Relaxed structures from a DFT study of gaseous Si(NEtMe)(OMe)3; name: (ethylmethylamino)trimethoxysilane

They can include metastable forms and fragments. An ion may have rearranged or come apart. Learned potentials proposed many of the starting structures.

The neutral form of Si(NEtMe)(OMe)3 (6 C, 17 H, 1 N, 3 O and 1 Si atoms, singlet), relaxed in ωB97X-D3(BJ):
28
pbc="F F F"
Si 0.484 -0.317 0.395
C -2.518 1.508 -0.177
C -1.036 1.857 -0.333
N -0.204 0.733 -0.751
C -0.317 0.372 -2.153
H -2.949 1.137 -1.12
H -2.649 0.728 0.589
H -3.099 2.393 0.129
H -0.645 2.235 0.623
H -0.915 2.674 -1.067
H -0.003 1.211 -2.801
H -1.347 0.096 -2.443
H 0.329 -0.49 -2.376
C 2.839 -0.529 -0.837
O 1.69 -1.175 -0.314
H 3.511 -1.295 -1.253
H 2.574 0.182 -1.639
H 3.378 0.026 -0.05
C -1.192 -2.383 0.233
O -0.523 -1.436 1.045
H -0.475 -3.036 -0.294
H -1.831 -3.007 0.875
H -1.833 -1.885 -0.517
C 1.358 0.053 2.894
O 0.999 0.606 1.638
H 1.661 0.876 3.559
H 0.51 -0.484 3.349
H 2.204 -0.649 2.795

The cation of Si(NEtMe)(OMe)3 (6 C, 17 H, 1 N, 3 O and 1 Si atoms, charge +1, doublet), relaxed in ωB97X-D3(BJ):
28
pbc="F F F"
Si -0.184 -0.27 0.482
C 1.983 0.608 -2.052
C 0.976 1.575 -1.404
N -0.194 0.838 -0.978
C -1.355 0.861 -1.829
H 2.309 -0.162 -1.338
H 1.55 0.116 -2.935
H 2.862 1.187 -2.369
H 0.67 2.359 -2.112
H 1.428 2.029 -0.509
H -2.127 0.172 -1.464
H -1.056 0.604 -2.86
H -1.758 1.891 -1.852
C 1.861 -0.395 2.27
O 1.101 0.286 1.259
H 2.049 -1.438 1.974
H 2.818 0.131 2.38
H 1.322 -0.372 3.229
C -0.92 -2.847 -0.142
O -0.024 -1.726 -0.155
H -1.196 -3.09 -1.178
H -0.398 -3.705 0.302
H -1.825 -2.621 0.441
C -1.989 0.839 2.215
O -1.614 -0.079 1.18
H -2.623 1.629 1.788
H -1.103 1.292 2.685
H -2.563 0.288 2.972
